Relaxed structures from a DFT study of Bi on Si's site at the extrinsic stacking fault on (111) in Si (Fd-3m)

They can include metastable forms, forms that only their symmetry keeps from distorting, and reference structures, such as a clean host or a free molecule. Many lattices were held, and may come from another functional. Learned potentials proposed many of the starting structures, and made any amorphous part.

A periodic cell with the fault and a point defect at one site (1 Bi and 239 Si atoms, charge +1), relaxed in r2SCAN:
240
Lattice="11.54 -6.6626 0 0 13.3252 0 0 0 31.4439" pbc="T T T"
Si 5.771 -3.332 2.337
Si 9.617 -3.332 2.336
Si 0 0 2.337
Si 3.846 0 2.336
Si 7.694 0 2.336
Si 1.923 3.33 2.336
Si 5.77 3.331 2.337
Si 9.617 3.332 2.336
Si 0 6.663 2.337
Si 3.847 6.663 2.336
Si 7.695 6.663 2.336
Si 1.923 9.995 2.336
Si 7.695 -4.442 3.119
Si 1.923 -1.11 3.118
Si 5.77 -1.11 3.115
Si 9.617 -1.111 3.115
Si 0 2.22 3.118
Si 3.846 2.22 3.119
Si 7.694 2.221 3.115
Si 1.924 5.551 3.115
Si 5.771 5.553 3.115
Si 9.618 5.552 3.118
Si 0 8.885 3.119
Si 3.846 8.884 3.115
Si 7.695 -4.442 5.473
Si 1.923 -1.11 5.472
Si 5.769 -1.11 5.468
Si 9.617 -1.112 5.468
Si 0 2.221 5.472
Si 3.846 2.22 5.473
Si 7.695 2.221 5.468
Si 1.924 5.551 5.468
Si 5.771 5.553 5.468
Si 9.617 5.552 5.472
Si 0 8.884 5.473
Si 3.846 8.884 5.468
Si 7.692 -2.22 6.248
Si 5.773 1.112 6.248
Si 9.617 1.108 6.248
Si 3.849 4.443 6.248
Si 1.924 7.771 6.248
Si 5.768 7.774 6.248
Si 9.619 -5.553 6.256
Si 3.848 -2.221 6.25
Si 1.922 1.109 6.256
Si 0 4.442 6.25
Si 7.693 4.441 6.25
Si 0.001 11.107 6.256
Si 9.617 -5.552 8.612
Si 3.849 -2.222 8.603
Si 7.688 -2.218 8.6
Si 1.924 1.111 8.612
Si 5.776 1.114 8.6
Si 9.617 1.104 8.6
Si 0 4.443 8.604
Si 3.852 4.445 8.6
Si 7.692 4.441 8.604
Si 1.923 7.767 8.6
Si 5.765 7.776 8.6
Si 0 11.104 8.612
Si 5.77 -3.331 9.389
Si 9.611 -3.326 9.377
Si 0.001 0 9.404
Si 3.855 0.002 9.377
Si 7.694 0 9.387
Si 1.93 3.337 9.377
Si 5.771 3.331 9.389
Si 9.615 3.324 9.377
Si 0 6.662 9.389
Si 3.847 6.663 9.387
Si 7.686 6.665 9.377
Si 1.926 9.986 9.377
Si 5.77 -3.332 11.743
Si 9.602 -3.317 11.725
Si 3.866 0.005 11.725
Si 7.693 0 11.74
Si 1.938 3.346 11.725
Si 5.77 3.331 11.743
Si 9.611 3.312 11.725
Si 0 6.663 11.743
Si 3.847 6.663 11.74
Si 7.674 6.668 11.725
Si 1.929 9.974 11.725
Si 0 0 11.768
Si 7.694 -4.442 12.528
Si 1.951 -1.126 12.482
Si 5.777 -1.112 12.534
Si 9.615 -1.104 12.534
Si 3.846 2.22 12.528
Si 7.688 2.216 12.534
Si 0 2.253 12.482
Si 9.589 5.537 12.481
Si 1.925 5.559 12.534
Si 5.764 5.55 12.534
Si 0 8.884 12.528
Si 3.852 8.879 12.534
Si 2.135 -1.233 14.829
Si 0 2.465 14.828
Si 9.406 5.43 14.828
Si 7.692 -4.441 14.902
Si 5.801 -1.119 14.91
Si 9.61 -1.079 14.91
Si 3.848 2.222 14.902
Si 7.67 2.199 14.91
Si 5.74 5.543 14.91
Si 1.931 5.584 14.91
Si 0 8.882 14.901
Si 3.87 8.862 14.91
Si 5.774 -3.333 15.711
Si 9.579 -3.285 15.717
Bi 0 0 15.719
Si 3.906 0.009 15.717
Si 7.693 0 15.715
Si 5.766 3.329 15.711
Si 9.595 3.276 15.717
Si 1.961 3.378 15.717
Si 0 6.667 15.711
Si 3.847 6.663 15.715
Si 7.634 6.671 15.717
Si 1.945 9.938 15.717
Si 5.777 -3.335 18.063
Si 9.622 -3.321 18.07
Si 3.854 -0.009 18.07
Si 7.694 0 18.066
Si 1.919 3.342 18.07
Si 5.764 3.328 18.063
Si 9.606 3.33 18.07
Si 0 6.67 18.063
Si 3.847 6.663 18.066
Si 7.687 6.654 18.07
Si 1.935 9.993 18.07
Si 0 0 18.333
Si 9.575 -5.528 18.901
Si 3.856 -2.226 18.861
Si 7.693 -2.219 18.859
Si 1.965 1.135 18.901
Si 5.772 1.11 18.859
Si 9.615 1.109 18.859
Si 3.848 4.444 18.859
Si 7.685 4.437 18.861
Si 0 4.452 18.861
Si 1.925 7.772 18.859
Si 5.768 7.773 18.859
Si 0 11.056 18.901
Si 3.848 -2.221 21.236
Si 7.692 -2.219 21.233
Si 5.772 1.111 21.233
Si 9.617 1.108 21.233
Si 0 4.443 21.236
Si 3.848 4.443 21.233
Si 7.693 4.441 21.236
Si 1.924 7.771 21.233
Si 5.768 7.774 21.233
Si 9.602 -5.543 21.268
Si 1.939 1.119 21.269
Si 0 11.087 21.269
Si 5.771 -3.332 22.022
Si 9.615 -3.32 22.033
Si 0.001 0 22.024
Si 3.858 -0.004 22.033
Si 7.694 0 22.021
Si 1.926 3.343 22.033
Si 5.77 3.331 22.022
Si 9.608 3.324 22.033
Si 0 6.663 22.022
Si 3.847 6.663 22.021
Si 7.683 6.659 22.033
Si 1.933 9.987 22.033
Si 5.771 -3.332 24.375
Si 9.616 -3.327 24.382
Si 0 0 24.378
Si 3.851 -0.002 24.383
Si 7.694 0 24.374
Si 1.924 3.336 24.383
Si 5.77 3.331 24.375
Si 9.613 3.328 24.383
Si 0 6.663 24.375
Si 3.847 6.662 24.374
Si 7.689 6.66 24.382
Si 1.928 9.991 24.383
Si 7.693 -4.442 25.158
Si 1.925 -1.111 25.157
Si 5.774 -1.113 25.16
Si 9.617 -1.107 25.16
Si 0 2.222 25.157
Si 3.847 2.221 25.157
Si 7.69 2.219 25.16
Si 1.924 5.556 25.16
Si 5.767 5.55 25.16
Si 9.616 5.551 25.158
Si 0 8.883 25.158
Si 3.851 8.881 25.16
Si 7.693 -4.442 27.511
Si 1.924 -1.111 27.511
Si 5.772 -1.111 27.513
Si 9.617 -1.109 27.513
Si 0 2.221 27.511
Si 3.847 2.221 27.511
Si 7.692 2.22 27.513
Si 1.924 5.554 27.513
Si 5.769 5.551 27.513
Si 9.617 5.552 27.511
Si 0 8.883 27.511
Si 3.849 8.882 27.513
Si 9.617 -5.552 28.291
Si 3.848 -2.221 28.292
Si 7.695 -2.221 28.294
Si 1.924 1.111 28.291
Si 5.769 1.11 28.293
Si 9.617 1.112 28.294
Si 0 4.443 28.292
Si 3.846 4.441 28.294
Si 7.693 4.441 28.292
Si 1.924 7.774 28.294
Si 5.771 7.772 28.294
Si 0 11.104 28.291
Si 9.617 -5.552 30.645
Si 3.847 -2.221 30.646
Si 7.694 -2.221 30.647
Si 1.923 1.11 30.645
Si 5.77 1.11 30.646
Si 9.617 1.111 30.647
Si 0 4.442 30.646
Si 3.846 4.441 30.647
Si 7.693 4.442 30.646
Si 1.924 7.774 30.647
Si 5.771 7.773 30.647
Si 0 11.105 30.645
Si 5.771 -3.332 31.428
Si 9.618 -3.332 31.427
Si 0 0 31.427
Si 3.846 0 31.427
Si 7.694 0 31.427
Si 1.923 3.331 31.427
Si 5.77 3.331 31.428
Si 9.617 3.332 31.427
Si 0 6.663 31.428
Si 3.847 6.663 31.427
Si 7.694 6.662 31.427
Si 1.923 9.995 31.427

A periodic cell with the fault and a point defect at one site (1 Bi and 239 Si atoms, charge +1), relaxed in r2SCAN:
240
Lattice="11.54 -6.6626 0 0 13.3252 0 0 0 31.4439" pbc="T T T"
Si 5.77 -3.332 2.335
Si 9.616 -3.331 2.335
Si 0.002 0.001 2.332
Si 3.847 0 2.335
Si 7.692 0.001 2.332
Si 1.923 3.331 2.335
Si 5.77 3.332 2.335
Si 9.618 3.332 2.334
Si 0 6.663 2.335
Si 3.847 6.661 2.332
Si 7.694 6.663 2.335
Si 1.923 9.993 2.335
Si 7.694 -4.442 3.117
Si 1.923 -1.111 3.115
Si 5.771 -1.111 3.115
Si 9.614 -1.109 3.113
Si 0 2.221 3.115
Si 3.847 2.221 3.116
Si 7.694 2.221 3.115
Si 1.924 5.553 3.115
Si 5.77 5.553 3.115
Si 9.619 5.554 3.113
Si 0 8.884 3.117
Si 3.847 8.881 3.113
Si 7.693 -4.442 5.472
Si 11.538 -4.441 5.469
Si 5.77 -1.112 5.468
Si 9.612 -1.108 5.465
Si 3.847 2.221 5.47
Si 7.695 2.222 5.468
Si 1.922 5.553 5.468
Si 5.771 5.553 5.468
Si 9.622 5.555 5.465
Si 0 8.883 5.472
Si 3.847 8.878 5.465
Si 1.923 12.213 5.468
Si 11.534 -2.217 6.241
Si 1.922 1.11 6.248
Si 5.772 1.11 6.248
Si 3.847 4.443 6.248
Si 7.699 4.445 6.241
Si 3.847 11.098 6.241
Si 9.617 -5.552 6.253
Si 7.693 -2.221 6.253
Si 9.616 1.111 6.253
Si 1.923 7.773 6.253
Si 5.77 7.773 6.253
Si 0.001 11.104 6.253
Si 9.618 -5.551 8.609
Si 7.691 -2.221 8.608
Si 11.526 -2.213 8.591
Si 1.92 1.108 8.602
Si 5.774 1.108 8.602
Si 9.615 1.112 8.608
Si 3.847 4.446 8.602
Si 7.708 4.45 8.59
Si 1.922 7.771 8.608
Si 5.771 7.771 8.608
Si 0.002 11.104 8.608
Si 3.847 11.087 8.59
Si 9.614 -3.33 9.391
Si 0 -0.001 9.392
Si 3.847 -0.018 9.357
Si 7.694 -0.001 9.392
Si 11.538 0.001 9.39
Si 1.908 3.34 9.357
Si 5.786 3.34 9.358
Si 9.619 3.332 9.391
Si 3.847 6.663 9.392
Si 7.695 6.664 9.391
Si 1.923 9.991 9.39
Si 5.77 9.991 9.391
Si 9.613 -3.329 11.745
Si 3.847 -0.047 11.704
Si 7.696 -0.002 11.747
Si 11.535 0.001 11.745
Si 9.62 3.333 11.745
Si 1.883 3.354 11.704
Si 5.81 3.354 11.706
Si 3.847 6.666 11.747
Si 7.698 6.664 11.745
Si 11.537 6.66 11.747
Si 1.924 9.988 11.745
Si 5.769 9.988 11.745
Si 3.846 2.22 12.274
Si 7.694 -4.442 12.539
Si 11.533 -4.444 12.535
Si 5.776 -1.117 12.535
Si 9.617 -1.111 12.541
Si 7.701 2.218 12.535
Si 1.921 5.56 12.535
Si 5.773 5.56 12.535
Si 9.617 5.551 12.541
Si 0 8.883 12.539
Si 3.847 8.883 12.541
Si 1.918 12.209 12.535
Si 7.693 -4.442 14.913
Si 11.479 -4.449 14.91
Si 5.807 -1.16 14.91
Si 9.612 -1.109 14.914
Bi 3.846 2.22 14.909
Si 7.754 2.214 14.91
Si 1.899 5.608 14.909
Si 5.795 5.607 14.909
Si 9.622 5.555 14.914
Si 0 8.883 14.913
Si 3.846 8.877 14.914
Si 1.887 12.164 14.91
Si 9.585 -3.321 15.719
Si 7.695 -0.001 15.722
Si 11.514 0.02 15.719
Si 9.649 3.342 15.718
Si 3.847 6.663 15.722
Si 7.719 6.684 15.718
Si 1.917 9.96 15.719
Si 5.775 9.96 15.719
Si -0.001 13.324 15.722
Si 3.847 -0.247 15.796
Si 1.71 3.454 15.796
Si 5.983 3.454 15.796
Si 9.612 -3.331 18.071
Si 3.847 -0.025 18.121
Si 7.701 -0.005 18.072
Si 11.537 0.003 18.071
Si 1.902 3.343 18.121
Si 5.792 3.344 18.121
Si 9.622 3.331 18.071
Si 3.847 6.671 18.072
Si 7.697 6.666 18.071
Si 11.534 6.658 18.072
Si 1.922 9.989 18.071
Si 5.772 9.989 18.071
Si 9.616 -5.549 18.862
Si 7.691 -2.224 18.862
Si 11.517 -2.208 18.886
Si 1.913 1.104 18.86
Si 5.78 1.104 18.859
Si 9.618 1.113 18.862
Si 3.847 4.453 18.859
Si 7.717 4.455 18.886
Si 1.92 7.771 18.862
Si 5.774 7.772 18.862
Si 0.003 11.101 18.862
Si 3.847 11.077 18.886
Si 9.619 -5.55 21.235
Si 7.691 -2.222 21.236
Si 1.923 1.11 21.235
Si 5.771 1.11 21.235
Si 9.616 1.112 21.235
Si 3.847 4.443 21.235
Si 1.922 7.771 21.235
Si 5.772 7.771 21.235
Si 0.003 11.104 21.235
Si 11.531 -2.216 21.253
Si 7.703 4.447 21.253
Si 3.847 11.093 21.253
Si 9.612 -3.332 22.028
Si 0 -0.001 22.022
Si 3.847 -0.003 22.02
Si 7.694 -0.001 22.021
Si 11.538 0.005 22.028
Si 1.922 3.332 22.02
Si 5.773 3.332 22.02
Si 9.623 3.33 22.028
Si 3.847 6.663 22.021
Si 7.696 6.668 22.028
Si 1.92 9.989 22.028
Si 5.774 9.989 22.028
Si 9.615 -3.332 24.379
Si 0.001 0 24.374
Si 3.847 0 24.373
Si 7.693 0 24.374
Si 1.924 3.331 24.373
Si 5.77 3.331 24.373
Si 9.619 3.33 24.378
Si -0.001 6.664 24.379
Si 3.847 6.662 24.374
Si 7.694 6.665 24.378
Si 1.922 9.992 24.379
Si 5.772 9.991 24.379
Si 7.694 -4.442 25.162
Si 1.924 -1.111 25.155
Si 5.77 -1.111 25.154
Si 9.616 -1.11 25.156
Si 0 2.221 25.155
Si 3.847 2.22 25.154
Si 7.694 2.221 25.154
Si 1.923 5.552 25.155
Si 5.771 5.552 25.154
Si 9.618 5.552 25.156
Si 0 8.883 25.162
Si 3.847 8.882 25.156
Si 7.694 -4.442 27.513
Si 1.924 -1.111 27.509
Si 5.77 -1.111 27.508
Si 9.616 -1.11 27.509
Si 0.001 2.221 27.509
Si 3.847 2.22 27.507
Si 7.693 2.221 27.508
Si 1.924 5.551 27.508
Si 5.77 5.551 27.508
Si 9.618 5.552 27.509
Si 0 8.883 27.513
Si 3.847 8.882 27.509
Si 9.618 -5.552 28.291
Si 3.847 -2.221 28.29
Si 7.693 -2.221 28.291
Si 1.924 1.11 28.289
Si 5.77 1.11 28.289
Si 9.616 1.11 28.291
Si 0 4.442 28.29
Si 3.847 4.441 28.289
Si 7.694 4.442 28.289
Si 1.924 7.772 28.291
Si 5.77 7.772 28.291
Si 0.001 11.105 28.291
Si 9.617 -5.552 30.644
Si 3.847 -2.221 30.644
Si 7.693 -2.22 30.644
Si 1.924 1.111 30.643
Si 5.77 1.111 30.642
Si 9.616 1.11 30.644
Si 0 4.442 30.644
Si 3.847 4.441 30.642
Si 7.694 4.442 30.643
Si 1.924 7.772 30.644
Si 5.77 7.773 30.644
Si 0.001 11.105 30.644
Si 5.77 -3.332 31.425
Si 9.617 -3.331 31.425
Si 0.001 0.001 31.424
Si 3.847 0 31.425
Si 7.693 0.001 31.423
Si 1.924 3.331 31.425
Si 5.77 3.331 31.425
Si 9.617 3.331 31.425
Si 0 6.663 31.425
Si 3.847 6.661 31.423
Si 7.694 6.663 31.425
Si 1.924 9.994 31.425

A periodic cell with the fault and a point defect at one site (1 Bi and 239 Si atoms, charge +1), relaxed in r2SCAN:
240
Lattice="11.54 -6.6626 0 0 13.3252 0 0 0 31.4439" pbc="T T T"
Si 5.77 -3.332 2.332
Si 9.616 -3.332 2.331
Si 0.002 0.001 2.327
Si 3.846 0 2.332
Si 7.691 0.001 2.327
Si 1.923 3.331 2.332
Si 5.77 3.331 2.333
Si 9.617 3.331 2.332
Si -0.001 6.662 2.331
Si 3.846 6.66 2.327
Si 7.693 6.662 2.332
Si 1.923 9.993 2.331
Si 7.693 -4.442 3.113
Si 1.923 -1.11 3.112
Si 5.77 -1.111 3.112
Si 9.613 -1.109 3.108
Si 0 2.22 3.112
Si 3.847 2.22 3.115
Si 7.693 2.22 3.113
Si 1.924 5.552 3.112
Si 5.769 5.552 3.113
Si 9.62 5.554 3.108
Si 0 8.883 3.113
Si 3.847 8.879 3.107
Si 7.693 -4.442 5.467
Si 11.539 -4.442 5.466
Si 5.77 -1.112 5.466
Si 9.608 -1.106 5.459
Si 3.847 2.22 5.47
Si 7.694 2.221 5.466
Si 1.922 5.552 5.466
Si 5.771 5.552 5.466
Si 9.625 5.556 5.459
Si 0 8.883 5.467
Si 3.847 8.873 5.459
Si 1.923 12.213 5.466
Si 9.617 -5.551 6.25
Si 7.692 -2.222 6.25
Si 11.53 -2.216 6.233
Si 1.923 1.11 6.25
Si 9.616 1.111 6.25
Si 3.847 4.442 6.25
Si 7.703 4.447 6.233
Si 1.922 7.772 6.25
Si 5.771 7.772 6.25
Si 0.001 11.104 6.25
Si 3.847 11.092 6.233
Si 5.77 1.11 6.25
Si 9.616 -5.55 8.605
Si 7.691 -2.223 8.604
Si 11.517 -2.208 8.581
Si 1.913 1.104 8.607
Si 5.78 1.104 8.607
Si 9.617 1.113 8.604
Si 3.846 4.453 8.606
Si 7.716 4.455 8.581
Si 1.92 7.772 8.604
Si 5.773 7.772 8.604
Si 0.002 11.102 8.604
Si 3.846 11.077 8.581
Si 3.847 -0.026 9.342
Si 1.901 3.344 9.342
Si 5.792 3.344 9.342
Si 9.612 -3.331 9.392
Si 7.7 -0.005 9.392
Si 11.537 0.004 9.392
Si 9.621 3.331 9.392
Si 3.847 6.67 9.393
Si 7.696 6.666 9.392
Si 11.533 6.658 9.392
Si 1.921 9.989 9.392
Si 5.772 9.989 9.392
Si 9.584 -3.32 11.747
Si 3.847 -0.247 11.67
Si -0.001 -0.001 11.744
Si 7.694 -0.001 11.744
Si 11.514 0.021 11.747
Si 9.649 3.342 11.747
Si 1.709 3.455 11.67
Si 5.983 3.454 11.669
Si 3.847 6.664 11.744
Si 7.719 6.684 11.747
Si 1.917 9.96 11.747
Si 5.775 9.961 11.747
Si 7.693 -4.442 12.553
Si 11.478 -4.448 12.556
Si 5.806 -1.16 12.556
Si 9.612 -1.108 12.551
Bi 3.846 2.221 12.555
Si 7.754 2.214 12.556
Si 1.899 5.608 12.556
Si 5.795 5.608 12.556
Si 9.622 5.555 12.551
Si 0 8.883 12.553
Si 3.846 8.878 12.551
Si 1.887 12.165 12.556
Si 7.694 -4.442 14.927
Si 11.532 -4.444 14.93
Si 5.776 -1.117 14.931
Si 9.617 -1.111 14.925
Si 7.702 2.218 14.93
Si 1.921 5.56 14.931
Si 5.772 5.561 14.93
Si 9.616 5.552 14.925
Si 0 8.883 14.927
Si 3.847 8.884 14.925
Si 1.917 12.209 14.93
Si 3.846 2.221 15.19
Si 9.613 -3.329 15.721
Si 7.697 -0.002 15.719
Si 11.535 0.002 15.721
Si 9.62 3.334 15.721
Si 3.846 6.666 15.719
Si 7.698 6.664 15.721
Si 11.537 6.66 15.719
Si 1.924 9.989 15.721
Si 5.769 9.988 15.721
Si 3.847 -0.047 15.759
Si 1.883 3.354 15.759
Si 5.81 3.354 15.758
Si 9.615 -3.33 18.073
Si 3.847 -0.019 18.104
Si 7.694 -0.001 18.072
Si 11.538 0.001 18.073
Si 1.908 3.34 18.104
Si 5.786 3.34 18.103
Si 9.619 3.332 18.073
Si 3.847 6.663 18.072
Si 7.696 6.663 18.073
Si 1.923 9.991 18.073
Si 5.77 9.991 18.073
Si -0.001 13.324 18.071
Si 9.617 -5.551 18.858
Si 7.691 -2.222 18.858
Si 11.526 -2.213 18.876
Si 1.92 1.108 18.863
Si 5.773 1.108 18.863
Si 9.616 1.112 18.858
Si 3.847 4.445 18.863
Si 7.707 4.449 18.875
Si 1.922 7.771 18.858
Si 5.771 7.771 18.858
Si 0.002 11.103 18.858
Si 3.847 11.087 18.876
Si 9.617 -5.552 21.232
Si 7.692 -2.222 21.232
Si 11.535 -2.219 21.244
Si 1.922 1.109 21.236
Si 5.771 1.109 21.236
Si 9.616 1.111 21.232
Si 3.847 4.442 21.236
Si 7.699 4.444 21.244
Si 1.923 7.771 21.232
Si 5.77 7.771 21.232
Si 0.001 11.104 21.232
Si 3.847 11.097 21.244
Si 9.613 -3.333 22.022
Si 3.847 -0.002 22.02
Si 7.695 -0.001 22.02
Si 11.539 0.003 22.022
Si 1.922 3.331 22.019
Si 5.772 3.331 22.019
Si 9.62 3.33 22.022
Si 3.847 6.663 22.02
Si 7.695 6.665 22.022
Si 1.921 9.99 22.022
Si 5.772 9.99 22.022
Si -0.001 13.324 22.019
Si 9.615 -3.333 24.373
Si 0 -0.001 24.371
Si 3.847 -0.001 24.372
Si 7.693 -0.001 24.372
Si 1.923 3.331 24.371
Si 5.77 3.331 24.371
Si 9.618 3.33 24.373
Si 0 6.663 24.373
Si 3.847 6.662 24.372
Si 7.694 6.663 24.373
Si 1.922 9.992 24.373
Si 5.771 9.992 24.373
Si 7.693 -4.443 25.156
Si 5.77 -1.112 25.152
Si 9.617 -1.111 25.152
Si 0 2.22 25.152
Si 3.847 2.22 25.151
Si 7.694 2.22 25.152
Si 1.923 5.552 25.152
Si 5.77 5.552 25.152
Si 9.617 5.551 25.152
Si 0 8.883 25.156
Si 3.847 8.883 25.152
Si 1.923 12.214 25.152
Si 7.693 -4.443 27.508
Si 1.923 -1.111 27.505
Si 5.77 -1.111 27.505
Si 9.616 -1.111 27.506
Si 0 2.22 27.505
Si 3.847 2.22 27.504
Si 7.693 2.22 27.506
Si 1.923 5.551 27.505
Si 5.77 5.551 27.506
Si 9.617 5.552 27.506
Si 0 8.883 27.508
Si 3.847 8.883 27.506
Si 9.617 -5.553 28.287
Si 3.847 -2.222 28.287
Si 7.693 -2.221 28.287
Si 1.924 1.11 28.285
Si 5.77 1.11 28.286
Si 9.617 1.11 28.287
Si 0 4.441 28.287
Si 3.847 4.441 28.286
Si 7.693 4.441 28.287
Si 1.923 7.772 28.287
Si 5.77 7.772 28.287
Si 0 11.104 28.287
Si 9.617 -5.553 30.64
Si 3.847 -2.221 30.641
Si 7.693 -2.221 30.64
Si 1.924 1.111 30.639
Si 5.769 1.111 30.639
Si 9.616 1.11 30.64
Si 0 4.441 30.64
Si 3.847 4.44 30.639
Si 7.693 4.441 30.641
Si 1.923 7.772 30.64
Si 5.77 7.772 30.64
Si 0 11.104 30.64
Si 5.77 -3.332 31.422
Si 9.617 -3.332 31.422
Si 0.001 0 31.419
Si 3.847 0 31.422
Si 7.692 0 31.419
Si 1.924 3.331 31.422
Si 5.77 3.331 31.422
Si 9.617 3.331 31.422
Si 0 6.662 31.422
Si 3.846 6.661 31.419
Si 7.693 6.662 31.422
Si 1.923 9.994 31.422

A periodic cell with the fault and a point defect at one site (1 Bi and 239 Si atoms, charge +1), relaxed in r2SCAN:
240
Lattice="11.54 -6.6626 0 0 13.3252 0 0 0 31.4439" pbc="T T T"
Si 5.765 -3.329 2.323
Si 9.616 -3.33 2.328
Si 0 0 2.331
Si 3.848 0 2.328
Si 7.693 -0.001 2.33
Si 1.924 3.332 2.328
Si 5.774 3.333 2.323
Si 9.616 3.329 2.328
Si 0 6.657 2.323
Si 3.847 6.662 2.33
Si 7.691 6.662 2.328
Si 1.924 9.992 2.328
Si 7.688 -4.439 3.099
Si 1.925 -1.112 3.109
Si 5.77 -1.111 3.112
Si 9.617 -1.111 3.112
Si 0 2.222 3.109
Si 3.852 2.224 3.099
Si 7.693 2.22 3.112
Si 1.924 5.552 3.112
Si 5.77 5.552 3.112
Si 9.615 5.551 3.109
Si 0 8.877 3.099
Si 3.847 8.883 3.112
Si 7.679 -4.434 5.448
Si 3.861 2.228 5.448
Si 0 8.867 5.448
Si 1.928 -1.114 5.463
Si 5.771 -1.11 5.467
Si 9.616 -1.111 5.467
Si 0 2.225 5.463
Si 7.694 2.219 5.467
Si 9.612 5.549 5.463
Si 1.925 5.552 5.467
Si 5.769 5.553 5.467
Si 3.846 8.882 5.467
Si 9.6 -5.543 6.217
Si 1.94 1.119 6.217
Si 0 11.085 6.217
Si 3.85 -2.223 6.251
Si 7.693 -2.221 6.25
Si 5.771 1.11 6.25
Si 9.617 1.109 6.25
Si 0 4.444 6.251
Si 3.847 4.442 6.25
Si 7.691 4.44 6.251
Si 1.924 7.772 6.25
Si 5.77 7.773 6.25
Si 9.574 -5.528 8.565
Si 3.855 -2.227 8.606
Si 7.692 -2.221 8.606
Si 1.966 1.134 8.566
Si 5.772 1.111 8.606
Si 9.617 1.108 8.606
Si 3.848 4.442 8.606
Si 7.685 4.436 8.606
Si 0 4.451 8.606
Si 1.923 7.77 8.606
Si 5.768 7.773 8.606
Si 0 11.054 8.565
Si 0 0 9.123
Si 5.776 -3.335 9.401
Si 9.621 -3.321 9.394
Si 3.855 -0.01 9.394
Si 7.694 -0.001 9.395
Si 1.919 3.342 9.394
Si 5.765 3.328 9.401
Si 9.606 3.329 9.394
Si 0 6.668 9.402
Si 3.847 6.662 9.395
Si 7.686 6.653 9.394
Si 1.935 9.991 9.394
Si 9.579 -3.286 11.749
Bi 0 -0.001 11.742
Si 3.905 0.008 11.749
Si 7.693 -0.001 11.748
Si 9.594 3.275 11.749
Si 1.961 3.377 11.749
Si 3.847 6.662 11.748
Si 7.634 6.671 11.749
Si 1.945 9.938 11.749
Si 5.774 -3.334 11.755
Si 5.766 3.328 11.755
Si 0 6.667 11.756
Si 7.691 -4.442 12.565
Si 2.133 -1.232 12.637
Si 5.801 -1.12 12.556
Si 9.609 -1.08 12.556
Si 3.848 2.221 12.565
Si 7.67 2.198 12.556
Si 0 2.463 12.637
Si 9.407 5.43 12.637
Si 5.739 5.542 12.556
Si 1.931 5.583 12.556
Si 0 8.881 12.565
Si 3.87 8.861 12.556
Si 7.694 -4.443 14.938
Si 5.777 -1.113 14.931
Si 9.615 -1.104 14.931
Si 3.846 2.22 14.938
Si 7.688 2.215 14.931
Si 5.763 5.549 14.931
Si 1.925 5.559 14.931
Si 0 8.884 14.938
Si 3.852 8.878 14.932
Si 1.95 -1.126 14.984
Si 0 2.251 14.984
Si 9.59 5.537 14.984
Si 5.77 -3.332 15.723
Si 9.602 -3.318 15.739
Si 0 -0.001 15.699
Si 3.866 0.004 15.739
Si 7.693 -0.001 15.726
Si 1.937 3.345 15.739
Si 5.769 3.33 15.722
Si 9.611 3.311 15.739
Si 0 6.663 15.722
Si 3.846 6.662 15.726
Si 7.673 6.667 15.739
Si 1.929 9.974 15.739
Si 5.77 -3.332 18.074
Si 9.611 -3.326 18.085
Si 0 0 18.06
Si 3.855 0.001 18.085
Si 7.694 0 18.077
Si 1.929 3.337 18.085
Si 5.77 3.331 18.074
Si 9.615 3.323 18.085
Si 0 6.662 18.074
Si 3.847 6.662 18.077
Si 7.685 6.664 18.085
Si 1.926 9.986 18.085
Si 9.616 -5.552 18.854
Si 3.848 -2.222 18.862
Si 7.688 -2.219 18.866
Si 1.924 1.11 18.854
Si 5.775 1.113 18.866
Si 9.617 1.104 18.866
Si 0 4.443 18.862
Si 3.852 4.444 18.866
Si 7.692 4.44 18.862
Si 1.923 7.767 18.866
Si 5.765 7.776 18.867
Si 0 11.103 18.854
Si 9.618 -5.553 21.228
Si 3.848 -2.222 21.234
Si 7.691 -2.22 21.237
Si 1.922 1.109 21.228
Si 5.772 1.111 21.237
Si 9.617 1.108 21.237
Si 0 4.442 21.234
Si 3.849 4.442 21.237
Si 7.693 4.441 21.234
Si 1.923 7.77 21.237
Si 5.768 7.774 21.237
Si 0 11.105 21.228
Si 5.77 -3.331 22.022
Si 9.617 -3.332 22.016
Si 0.001 0 22.016
Si 3.847 0 22.016
Si 7.694 0 22.022
Si 1.924 3.33 22.016
Si 5.771 3.331 22.022
Si 9.618 3.331 22.016
Si 0 6.661 22.022
Si 3.847 6.662 22.022
Si 7.694 6.663 22.016
Si 1.923 9.994 22.016
Si 5.769 -3.331 24.373
Si 9.617 -3.333 24.369
Si 0 0 24.368
Si 3.846 0 24.369
Si 7.694 0 24.372
Si 1.924 3.33 24.369
Si 5.771 3.331 24.372
Si 9.618 3.331 24.369
Si 0 6.661 24.372
Si 3.847 6.662 24.372
Si 7.694 6.663 24.369
Si 1.922 9.994 24.368
Si 1.923 -1.111 25.149
Si 0 2.22 25.149
Si 9.618 5.552 25.149
Si 7.694 -4.442 25.151
Si 5.769 -1.11 25.151
Si 9.617 -1.112 25.151
Si 3.847 2.221 25.151
Si 7.695 2.221 25.151
Si 1.924 5.551 25.15
Si 5.771 5.553 25.151
Si 0 8.883 25.15
Si 3.846 8.883 25.15
Si 7.694 -4.442 27.504
Si 1.922 -1.11 27.502
Si 5.769 -1.11 27.503
Si 9.617 -1.112 27.503
Si 0 2.219 27.502
Si 3.847 2.22 27.504
Si 7.694 2.221 27.503
Si 1.924 5.551 27.503
Si 5.771 5.552 27.503
Si 9.618 5.552 27.502
Si 0 8.883 27.504
Si 3.846 8.883 27.503
Si 9.617 -5.553 28.284
Si 3.846 -2.221 28.282
Si 7.693 -2.221 28.284
Si 1.923 1.11 28.285
Si 5.771 1.11 28.284
Si 9.617 1.109 28.284
Si 0 4.44 28.282
Si 3.848 4.442 28.284
Si 7.695 4.442 28.282
Si 1.924 7.772 28.284
Si 5.77 7.773 28.284
Si 0 11.104 28.285
Si 9.617 -5.553 30.638
Si 3.845 -2.22 30.634
Si 7.693 -2.221 30.638
Si 1.923 1.11 30.638
Si 5.771 1.11 30.638
Si 9.617 1.109 30.638
Si 0 4.439 30.634
Si 3.847 4.442 30.638
Si 7.695 4.442 30.634
Si 1.923 7.772 30.638
Si 5.769 7.773 30.638
Si 0 11.104 30.638
Si 5.767 -3.33 31.415
Si 9.617 -3.331 31.418
Si 0 0 31.421
Si 3.847 0 31.418
Si 7.693 0 31.42
Si 1.924 3.332 31.418
Si 5.773 3.333 31.415
Si 9.616 3.331 31.418
Si 0 6.659 31.415
Si 3.847 6.662 31.42
Si 7.693 6.662 31.418
Si 1.924 9.993 31.418
